Relaxed surfaces of GeAl3Co4 (Im-3m)

Miller indices refer to the conventional cell with roughly a = 5.7 Å. A slab's termination, or an adsorbate's site, needn't be the most stable one. Unless it was free, the lattice is the bulk crystal's, which may come from another functional.

A (110) slab (18 Al, 24 Co and 6 Ge atoms), relaxed in r2SCAN with the first 24 atoms held:
48
Lattice="5.7405 0 0 0 7.9969 0 0 0 24.0114" pbc="T T F"
Al 0 3.933 5.747
Ge 2.87 3.936 5.672
Ge 0 7.934 5.672
Al 2.87 7.932 5.747
Co 1.437 1.939 5.778
Co 4.303 1.939 5.778
Co 1.433 5.938 5.778
Co 4.307 5.938 5.778
Al 0 1.899 7.734
Al 2.87 1.936 7.736
Al 0 5.935 7.736
Al 2.87 5.897 7.734
Co 1.425 3.92 7.796
Co 4.315 3.92 7.796
Co 1.445 7.919 7.796
Co 4.296 7.919 7.796
Co 1.435 1.877 9.757
Co 4.305 1.877 9.757
Ge 0 3.876 9.757
Al 2.87 3.876 9.757
Co 1.435 5.875 9.757
Co 4.305 5.875 9.757
Al 0 7.875 9.757
Ge 2.87 7.875 9.757
Co 1.432 3.824 11.75
Co 4.308 3.824 11.75
Co 1.438 7.823 11.75
Co 4.303 7.823 11.75
Al 0 1.826 11.754
Al 2.87 1.828 11.754
Al 0 5.826 11.754
Al 2.87 5.825 11.754
Co 1.436 1.783 13.726
Co 4.304 1.783 13.726
Ge 2.87 3.788 13.745
Co 1.434 5.782 13.726
Co 4.306 5.782 13.726
Ge 0 7.786 13.745
Al 0 3.787 13.766
Al 2.87 7.786 13.766
Co 1.478 3.766 15.671
Co 4.263 3.766 15.671
Co 1.393 7.764 15.671
Co 4.348 7.764 15.671
Al 2.87 1.721 15.843
Al 0 1.811 15.841
Al 0 5.719 15.843
Al 2.87 5.81 15.841

A (110) slab with Cl added as an adsorbate (36 Al, 1 Cl, 48 Co and 12 Ge atoms, net moment 0.1 μB), relaxed in r2SCAN with the first 48 atoms held:
97
Lattice="5.7405 7.9969 0 -5.7405 7.9969 0 0 0 24.0114" pbc="T T F"
Al 0 3.933 5.747
Al -2.87 7.932 5.747
Ge 0 7.934 5.672
Al 2.87 7.932 5.747
Ge -2.87 11.933 5.672
Al 0 11.93 5.747
Ge 2.87 11.933 5.672
Ge 0 15.931 5.672
Co -1.433 5.938 5.778
Co 1.433 5.938 5.778
Co -4.303 9.936 5.778
Co -1.437 9.936 5.778
Co 1.437 9.936 5.778
Co 4.303 9.936 5.778
Co -1.433 13.935 5.778
Co 1.433 13.935 5.778
Al 0 1.899 7.734
Al -2.87 5.897 7.734
Al 0 5.935 7.736
Al 2.87 5.897 7.734
Al -2.87 9.933 7.736
Al 0 9.896 7.734
Al 2.87 9.933 7.736
Al 0 13.931 7.736
Co -1.425 3.92 7.796
Co 1.425 3.92 7.796
Co -4.296 7.919 7.796
Co -1.445 7.919 7.796
Co 1.445 7.919 7.796
Co 4.296 7.919 7.796
Co -1.425 11.917 7.796
Co 1.425 11.917 7.796
Ge 0 3.876 9.757
Co -1.435 5.875 9.757
Co 1.435 5.875 9.757
Ge -2.87 7.875 9.757
Al 0 7.875 9.757
Ge 2.87 7.875 9.757
Co -4.305 9.874 9.757
Co -1.435 9.874 9.757
Co 1.435 9.874 9.757
Co 4.305 9.874 9.757
Al -2.87 11.873 9.757
Ge 0 11.873 9.757
Al 2.87 11.873 9.757
Co -1.435 13.872 9.757
Co 1.435 13.872 9.757
Al 0 15.871 9.757
Co -4.301 7.82 11.748
Co -1.44 7.82 11.748
Co 1.438 7.821 11.749
Co 4.303 7.821 11.749
Al 0.002 1.826 11.756
Co -1.427 3.82 11.752
Co 1.433 3.824 11.752
Al -2.87 5.816 11.751
Al 0.005 5.822 11.758
Al 2.87 5.823 11.757
Al -2.87 9.824 11.755
Al -0.002 9.823 11.756
Al 2.87 9.828 11.755
Co -1.433 11.821 11.752
Co 1.427 11.816 11.752
Al -0.005 13.819 11.758
Co -1.432 5.761 13.72
Co 1.451 5.786 13.745
Ge -0.008 7.785 13.726
Co -4.302 9.779 13.733
Co -1.439 9.779 13.733
Co 1.431 9.789 13.73
Co 4.309 9.789 13.73
Ge -2.87 11.788 13.737
Ge 2.87 11.778 13.747
Co -1.451 13.782 13.745
Co 1.432 13.758 13.72
Ge 0.008 15.782 13.726
Al 0.016 3.784 13.781
Al -2.87 7.766 13.755
Al 2.87 7.807 13.753
Al -0.016 11.781 13.781
Co -4.364 7.739 15.645
Co -1.376 7.739 15.645
Co 1.362 7.77 15.639
Co 4.378 7.77 15.639
Co 1.537 3.697 15.693
Co -1.471 3.756 15.686
Co -1.537 11.694 15.693
Co 1.471 11.753 15.686
Al 0.007 5.71 15.815
Al -2.87 5.804 15.826
Al 2.87 5.931 15.827
Al -2.87 9.599 15.826
Al 2.87 9.702 15.838
Al -0.007 13.707 15.815
Al 0.018 1.801 15.864
Al -0.018 9.798 15.864
Cl 2.87 4.358 17.55

A (110) slab with Cl added as an adsorbate (36 Al, 1 Cl, 48 Co and 12 Ge atoms, net moment 0.2 μB), relaxed in r2SCAN with the first 48 atoms held:
97
Lattice="5.7405 7.9969 0 -5.7405 7.9969 0 0 0 24.0114" pbc="T T F"
Al 0 1.801 5.668
Al 0 5.709 5.667
Al -2.87 5.8 5.668
Al 2.87 5.8 5.668
Al -2.87 9.708 5.667
Al 2.87 9.708 5.667
Al 0 9.798 5.668
Al 0 13.706 5.667
Co -1.478 3.755 5.837
Co 1.478 3.755 5.837
Co -4.348 7.754 5.837
Co -1.392 7.754 5.837
Co 1.392 7.754 5.837
Co 4.348 7.754 5.837
Co -1.478 11.752 5.837
Co 1.478 11.752 5.837
Al 0 3.776 7.743
Al -2.87 7.775 7.743
Al 2.87 7.775 7.743
Al 0 11.773 7.743
Co -1.434 5.771 7.783
Co 1.434 5.771 7.783
Ge 0 7.776 7.763
Co -4.304 9.77 7.783
Co -1.436 9.77 7.783
Co 1.436 9.77 7.783
Co 4.304 9.77 7.783
Ge -2.87 11.774 7.763
Ge 2.87 11.774 7.763
Co -1.434 13.768 7.783
Co 1.434 13.768 7.783
Ge 0 15.772 7.763
Al 0 1.816 9.757
Co -1.435 3.815 9.757
Co 1.435 3.815 9.757
Al -2.87 5.814 9.757
Al 0 5.814 9.757
Al 2.87 5.814 9.757
Co -4.305 7.813 9.757
Co -1.435 7.813 9.757
Co 1.435 7.813 9.757
Co 4.305 7.813 9.757
Al -2.87 9.813 9.757
Al 0 9.813 9.757
Al 2.87 9.813 9.757
Co -1.435 11.812 9.757
Co 1.435 11.812 9.757
Al 0 13.811 9.757
Ge 0 11.87 11.749
Ge 0 3.863 11.755
Co -1.433 5.864 11.756
Co 1.433 5.864 11.756
Ge -2.867 7.862 11.752
Al 0 7.863 11.751
Ge 2.867 7.862 11.752
Co -4.302 9.867 11.753
Co -1.432 9.868 11.751
Co 1.432 9.868 11.751
Co 4.302 9.867 11.753
Al -2.874 11.866 11.752
Al 2.874 11.866 11.752
Co -1.439 13.871 11.754
Co 1.439 13.871 11.754
Al 0 15.86 11.751
Co -1.417 3.901 13.736
Co 1.417 3.901 13.736
Co -4.287 7.91 13.717
Co -1.44 7.903 13.72
Co 1.44 7.903 13.72
Co 4.287 7.91 13.717
Co -1.429 11.924 13.703
Co 1.429 11.924 13.703
Al 0 1.868 13.761
Al -2.861 5.889 13.784
Al 0 5.912 13.762
Al 2.861 5.889 13.784
Al -2.856 9.922 13.762
Al 0 9.905 13.766
Al 2.856 9.922 13.762
Al 0 13.932 13.774
Co -1.368 5.994 15.746
Co 1.368 5.994 15.746
Co -4.285 9.904 15.708
Co 4.285 9.904 15.708
Co -1.441 9.959 15.714
Co 1.441 9.959 15.714
Co -1.442 13.927 15.739
Co 1.442 13.927 15.739
Al 0 3.828 15.755
Al -2.856 7.928 15.786
Al 2.856 7.928 15.786
Ge 0 8.046 15.806
Ge -2.861 11.927 15.807
Al 0 11.935 15.751
Ge 2.861 11.927 15.807
Ge 0 15.919 15.835
Cl 0 5.207 17.594

A (110) slab with OH added as an adsorbate (36 Al, 48 Co, 12 Ge, 1 H and 1 O atoms), relaxed in r2SCAN with the first 48 atoms held:
98
Lattice="5.7405 7.9969 0 -5.7405 7.9969 0 0 0 24.0114" pbc="T T F"
Al 0 1.801 5.668
Al 0 5.709 5.667
Al -2.87 5.8 5.668
Al 2.87 5.8 5.668
Al -2.87 9.708 5.667
Al 2.87 9.708 5.667
Al 0 9.798 5.668
Al 0 13.706 5.667
Co -1.478 3.755 5.837
Co 1.478 3.755 5.837
Co -4.348 7.754 5.837
Co -1.392 7.754 5.837
Co 1.392 7.754 5.837
Co 4.348 7.754 5.837
Co -1.478 11.752 5.837
Co 1.478 11.752 5.837
Al 0 3.776 7.743
Al -2.87 7.775 7.743
Al 2.87 7.775 7.743
Al 0 11.773 7.743
Co -1.434 5.771 7.783
Co 1.434 5.771 7.783
Ge 0 7.776 7.763
Co -4.304 9.77 7.783
Co -1.436 9.77 7.783
Co 1.436 9.77 7.783
Co 4.304 9.77 7.783
Ge -2.87 11.774 7.763
Ge 2.87 11.774 7.763
Co -1.434 13.768 7.783
Co 1.434 13.768 7.783
Ge 0 15.772 7.763
Al 0 1.816 9.757
Co -1.435 3.815 9.757
Co 1.435 3.815 9.757
Al -2.87 5.814 9.757
Al 0 5.814 9.757
Al 2.87 5.814 9.757
Co -4.305 7.813 9.757
Co -1.435 7.813 9.757
Co 1.435 7.813 9.757
Co 4.305 7.813 9.757
Al -2.87 9.813 9.757
Al 0 9.813 9.757
Al 2.87 9.813 9.757
Co -1.435 11.812 9.757
Co 1.435 11.812 9.757
Al 0 13.811 9.757
Ge 0.004 3.864 11.753
Co -1.432 5.867 11.753
Co 1.439 5.871 11.75
Ge -2.87 7.858 11.757
Al -0.005 7.866 11.753
Ge 2.87 7.871 11.75
Co -4.303 9.861 11.754
Co -1.438 9.861 11.754
Co 1.431 9.871 11.754
Co 4.31 9.871 11.754
Al -2.87 11.863 11.751
Ge -0.004 11.86 11.753
Al 2.87 11.86 11.751
Co -1.439 13.868 11.75
Co 1.432 13.863 11.753
Al 0.005 15.863 11.753
Co -1.418 3.909 13.716
Co 1.429 3.907 13.72
Co -4.282 7.897 13.743
Co -1.458 7.897 13.743
Co 1.44 7.922 13.704
Co 4.3 7.922 13.704
Co -1.429 11.904 13.72
Co 1.418 11.906 13.716
Al 0.009 1.888 13.779
Al -2.87 5.861 13.76
Al 0.013 5.922 13.76
Al 2.87 5.904 13.768
Al -2.87 9.909 13.752
Al -0.009 9.885 13.779
Al 2.87 9.93 13.774
Al -0.013 13.919 13.76
Co -1.407 5.889 15.707
Co 1.429 5.961 15.714
Co 1.425 9.927 15.736
Co 4.315 9.927 15.736
Co -4.243 10.005 15.735
Co -1.497 10.005 15.735
Co 1.407 13.886 15.707
Co -1.429 13.958 15.714
Al 0.014 3.93 15.783
Ge 2.87 4.055 15.827
Al -2.87 7.771 15.769
Ge 0.01 7.924 15.807
Al 2.87 7.935 15.751
Al -0.014 11.926 15.783
Ge 2.87 11.914 15.834
Ge -0.01 15.921 15.807
O -2.871 9.059 17.03
H -2.872 9.032 17.989

A (110) slab with OH added as an adsorbate (36 Al, 48 Co, 12 Ge, 1 H and 1 O atoms, net moment 0.6 μB), relaxed in r2SCAN with the first 48 atoms held:
98
Lattice="5.7405 7.9969 0 -5.7405 7.9969 0 0 0 24.0114" pbc="T T F"
Al 0 3.933 5.747
Al -2.87 7.932 5.747
Ge 0 7.934 5.672
Al 2.87 7.932 5.747
Ge -2.87 11.933 5.672
Al 0 11.93 5.747
Ge 2.87 11.933 5.672
Ge 0 15.931 5.672
Co -1.433 5.938 5.778
Co 1.433 5.938 5.778
Co -4.303 9.936 5.778
Co -1.437 9.936 5.778
Co 1.437 9.936 5.778
Co 4.303 9.936 5.778
Co -1.433 13.935 5.778
Co 1.433 13.935 5.778
Al 0 1.899 7.734
Al -2.87 5.897 7.734
Al 0 5.935 7.736
Al 2.87 5.897 7.734
Al -2.87 9.933 7.736
Al 0 9.896 7.734
Al 2.87 9.933 7.736
Al 0 13.931 7.736
Co -1.425 3.92 7.796
Co 1.425 3.92 7.796
Co -4.296 7.919 7.796
Co -1.445 7.919 7.796
Co 1.445 7.919 7.796
Co 4.296 7.919 7.796
Co -1.425 11.917 7.796
Co 1.425 11.917 7.796
Ge 0 3.876 9.757
Co -1.435 5.875 9.757
Co 1.435 5.875 9.757
Ge -2.87 7.875 9.757
Al 0 7.875 9.757
Ge 2.87 7.875 9.757
Co -4.305 9.874 9.757
Co -1.435 9.874 9.757
Co 1.435 9.874 9.757
Co 4.305 9.874 9.757
Al -2.87 11.873 9.757
Ge 0 11.873 9.757
Al 2.87 11.873 9.757
Co -1.435 13.872 9.757
Co 1.435 13.872 9.757
Al 0 15.871 9.757
Co -4.3 7.817 11.746
Co -1.441 7.817 11.746
Co 1.438 7.823 11.747
Co 4.302 7.823 11.747
Al 0.003 1.826 11.757
Co -1.426 3.82 11.75
Co 1.434 3.826 11.752
Al -2.87 5.814 11.75
Al 0.007 5.822 11.759
Al 2.87 5.825 11.759
Al -2.87 9.822 11.757
Al -0.003 9.823 11.757
Al 2.87 9.829 11.756
Co -1.434 11.823 11.752
Co 1.426 11.817 11.75
Al -0.007 13.819 11.759
Co -1.432 5.761 13.718
Ge -0.008 7.786 13.715
Co -4.303 9.776 13.736
Co -1.438 9.776 13.736
Co 1.432 9.793 13.731
Co 4.309 9.793 13.731
Ge -2.87 11.791 13.724
Ge 2.87 11.779 13.747
Co 1.432 13.758 13.718
Ge 0.008 15.783 13.715
Al 0.016 3.785 13.778
Co 1.457 5.785 13.759
Al -2.87 7.765 13.756
Al 2.87 7.813 13.752
Al -0.016 11.782 13.778
Co -1.457 13.782 13.759
Co -4.375 7.735 15.64
Co -1.366 7.735 15.64
Co 1.343 7.789 15.625
Co 4.398 7.789 15.625
Co 1.544 3.677 15.685
Co -1.471 3.76 15.684
Co -1.544 11.674 15.685
Co 1.471 11.757 15.684
Al 0.002 5.713 15.811
Al -2.87 5.807 15.825
Al -2.87 9.573 15.838
Al 2.87 9.7 15.841
Al -0.002 13.71 15.811
Al 0.016 1.805 15.874
Al 2.87 6.015 15.862
Al -0.016 9.802 15.874
O 2.87 4.6 16.997
H 2.87 4.535 17.954

A (110) slab with OH added as an adsorbate (36 Al, 48 Co, 12 Ge, 1 H and 1 O atoms, net moment 0.5 μB), relaxed in r2SCAN with the first 48 atoms held:
98
Lattice="5.7405 7.9969 0 -5.7405 7.9969 0 0 0 24.0114" pbc="T T F"
Al 0 3.933 5.747
Al -2.87 7.932 5.747
Ge 0 7.934 5.672
Al 2.87 7.932 5.747
Ge -2.87 11.933 5.672
Al 0 11.93 5.747
Ge 2.87 11.933 5.672
Ge 0 15.931 5.672
Co -1.433 5.938 5.778
Co 1.433 5.938 5.778
Co -4.303 9.936 5.778
Co -1.437 9.936 5.778
Co 1.437 9.936 5.778
Co 4.303 9.936 5.778
Co -1.433 13.935 5.778
Co 1.433 13.935 5.778
Al 0 1.899 7.734
Al -2.87 5.897 7.734
Al 0 5.935 7.736
Al 2.87 5.897 7.734
Al -2.87 9.933 7.736
Al 0 9.896 7.734
Al 2.87 9.933 7.736
Al 0 13.931 7.736
Co -1.425 3.92 7.796
Co 1.425 3.92 7.796
Co -4.296 7.919 7.796
Co -1.445 7.919 7.796
Co 1.445 7.919 7.796
Co 4.296 7.919 7.796
Co -1.425 11.917 7.796
Co 1.425 11.917 7.796
Ge 0 3.876 9.757
Co -1.435 5.875 9.757
Co 1.435 5.875 9.757
Ge -2.87 7.875 9.757
Al 0 7.875 9.757
Ge 2.87 7.875 9.757
Co -4.305 9.874 9.757
Co -1.435 9.874 9.757
Co 1.435 9.874 9.757
Co 4.305 9.874 9.757
Al -2.87 11.873 9.757
Ge 0 11.873 9.757
Al 2.87 11.873 9.757
Co -1.435 13.872 9.757
Co 1.435 13.872 9.757
Al 0 15.871 9.757
Co -1.433 3.821 11.749
Co 1.431 3.821 11.75
Co -1.442 7.821 11.747
Co 1.44 7.823 11.743
Co 4.304 7.822 11.747
Co -1.428 11.816 11.746
Al 0.003 1.824 11.765
Al -2.872 5.822 11.758
Al -0.001 5.826 11.751
Al 2.871 5.823 11.75
Co -4.303 7.825 11.754
Al -2.873 9.822 11.763
Al 0.002 9.821 11.755
Al 2.869 9.826 11.754
Co 1.432 11.821 11.753
Al 0.002 13.822 11.755
Co -1.431 5.78 13.726
Co 1.435 5.777 13.715
Ge 0.011 7.783 13.727
Co -1.426 9.769 13.726
Co 1.437 9.779 13.73
Co 4.293 9.781 13.727
Ge -2.858 11.786 13.723
Ge 2.868 11.783 13.747
Co -1.436 13.775 13.72
Co 1.431 13.783 13.738
Ge -0.004 15.785 13.734
Al -0.006 3.785 13.758
Al -2.871 7.785 13.765
Al 2.862 7.783 13.752
Co -4.304 9.775 13.78
Al 0 11.778 13.77
Co 1.494 3.815 15.624
Co -4.361 7.686 15.65
Co -1.375 7.762 15.646
Co 4.345 7.765 15.627
Co -1.475 3.745 15.669
Co 1.39 7.753 15.661
Co -1.501 11.734 15.659
Co 1.483 11.741 15.677
Al 0 5.714 15.84
Al -2.861 5.785 15.834
Al 2.883 5.82 15.843
Al -0.021 13.68 15.841
Al -0.024 1.822 15.871
Al -2.854 9.707 15.872
Al 2.871 9.697 15.869
Al 0.002 9.803 15.864
O -4.338 9.244 17.073
H -4.355 8.936 17.987
